Relaxed structures: P63/mmc Ho(0001) on P63/mmc Mg(0001)

3 cells of Ho(0001) on 4 of Mg(0001), with [01-10] along [11-20]; the film is strained by +0.9% and +0.9% in the plane and −0.7% along its normal. The learned potential PET-MAD placed the film on the substrate, for up to three pairs of terminations. DFT then relaxed up to 6 Å on each side of the interface, with the rest of the substrate held and the rest of the film rigid, and the same atoms of each slab alone.

The interface (Ho15Mg20), relaxed in r2SCAN+rVV10:
35
Lattice="6.2835 0 0 -3.1418 5.4417 0 0 0 38.4" pbc="T T F"
Mg 1.571 0.907 6.913
Mg 4.713 0.907 6.913
Mg 0 3.628 6.913
Mg 3.142 3.628 6.913
Mg 0.001 1.813 9.53
Mg 3.143 1.813 9.53
Mg -1.57 4.534 9.53
Mg 1.572 4.534 9.53
Mg 1.571 0.907 12.127
Mg 4.713 0.907 12.127
Mg 0 3.628 12.127
Mg 3.142 3.628 12.127
Mg -0.037 1.847 14.744
Mg 3.12 1.772 14.745
Mg -1.575 4.532 14.711
Mg 1.607 4.541 14.747
Mg 1.394 0.905 17.31
Mg 3.233 3.476 17.327
Mg 0.086 3.76 17.322
Mg 4.704 0.893 17.456
Ho 2.633 0.881 20.205
Ho -0.594 2.654 20.2
Ho 2.542 4.558 20.208
Ho 0.482 0.886 22.934
Ho 3.62 2.699 22.936
Ho 0.479 4.509 22.933
Ho 2.566 0.867 25.682
Ho -0.576 2.681 25.682
Ho 2.566 4.495 25.682
Ho 0.468 0.86 28.537
Ho 3.61 2.674 28.537
Ho 0.468 4.488 28.537
Ho 2.565 0.854 31.273
Ho -0.577 2.668 31.273
Ho 2.565 4.482 31.273

The strained slab of P63/mmc Ho(0001) alone (Ho15), relaxed in r2SCAN+rVV10:
15
Lattice="6.2835 0 0 -3.1418 5.4417 0 0 0 25.6" pbc="T T F"
Ho 2.564 0.867 7.347
Ho -0.577 2.682 7.348
Ho 2.563 4.497 7.353
Ho 0.482 0.89 10.041
Ho 3.624 2.704 10.041
Ho 0.482 4.518 10.041
Ho 2.574 0.883 12.809
Ho -0.568 2.697 12.809
Ho 2.574 4.511 12.809
Ho 0.476 0.876 15.663
Ho 3.618 2.69 15.663
Ho 0.476 4.504 15.663
Ho 2.573 0.869 18.399
Ho -0.569 2.683 18.399
Ho 2.573 4.497 18.399
